Relaxed crystal structures

Pa2U (P63/mmc), relaxed in PBE:
{"group": "P6_3/mmc", "cell": {"a": 5.181, "c": 6.002}, "sites": [["U", "2c", "1/3", "2/3", 0.25], ["Pa", "2a", 0, 0, 0], ["Pa", "2d", "1/3", "2/3", 0.75]]}
